Relaxed crystal structures

HgF2·2H2O (C2/m), relaxed in optB86b-vdW:
{"group": "C2/m", "cell": {"a": 6.855, "b": 7.546, "c": 3.663, "beta": 104.18}, "sites": [["Hg", "2a", 0, 0, 0], ["O", "4g", 0, 0.2769, 0], ["H", "8j", 0.1012, 0.3534, 0.1827], ["F", "4i", 0.2653, 0, 0.6085]]}

TiOF2 (P4/mmm), relaxed in optB86b-vdW:
{"group": "P4/mmm", "cell": {"a": 3.917, "c": 3.677}, "sites": [["Ti", "1a", 0, 0, 0], ["O", "1b", 0, 0, 0.5], ["F", "2f", 0, 0.5, 0]]}

YOF (P4/nmm), relaxed in optB86b-vdW:
{"group": "P4/nmm", "origin": 1, "cell": {"a": 3.833, "c": 5.455}, "sites": [["Y", "2c", 0, 0.5, 0.2115], ["O", "2a", 0, 0, 0], ["F", "2b", 0, 0, 0.5]]}

AgTiO2F (I4/mcm), relaxed in optB86b-vdW:
{"group": "I4/mcm", "cell": {"a": 5.365, "c": 8.019}, "sites": [["Ag", "4b", 0, 0.5, 0.25], ["Ti", "4c", 0, 0, 0], ["F", "4a", 0, 0, 0.25], ["O", "8h", 0.1995, 0.6995, 0]]}

AgTiO2F (Ima2), relaxed in optB86b-vdW:
{"group": "Ima2", "cell": {"a": 5.621, "b": 5.548, "c": 7.51}, "sites": [["Ag", "4b", 0.25, 0.2361, 0], ["Ti", "4b", 0.25, 0.7129, 0.2417], ["O", "4a", 0, 0, 0.6977], ["O", "4b", 0.25, 0.6786, 0.487], ["F", "4a", 0, 0, 0.279]]}

AgTiOF3 (Pc), relaxed in optB86b-vdW:
{"group": "Pc", "cell": {"a": 6.038, "b": 5.063, "c": 5.358, "beta": 101.06}, "sites": [["Ag", "2a", 0.5, 0.8079, 0.5], ["Ti", "2a", 0.9327, 0.7726, 0.0365], ["O", "2a", 0.8551, 0.0496, 0.2403], ["F", "2a", 0.0235, 0.4501, 0.8688], ["F", "2a", 0.2411, 0.8672, 0.1046], ["F", "2a", 0.6434, 0.6205, 1.0183]]}

AgNbO2F2 (Pc), relaxed in optB86b-vdW:
{"group": "Pc", "cell": {"a": 5.996, "b": 5.163, "c": 5.585, "beta": 99.22}, "sites": [["Ag", "2a", 0.5, 0.8207, 0.5], ["Nb", "2a", 0.9186, 0.742, 0.0566], ["O", "2a", 0.8146, 0.0223, 0.3086], ["O", "2a", 0.0017, 0.4721, 0.8755], ["F", "2a", 0.2158, 0.9075, 0.1415], ["F", "2a", 0.6055, 0.6151, 0.0581]]}
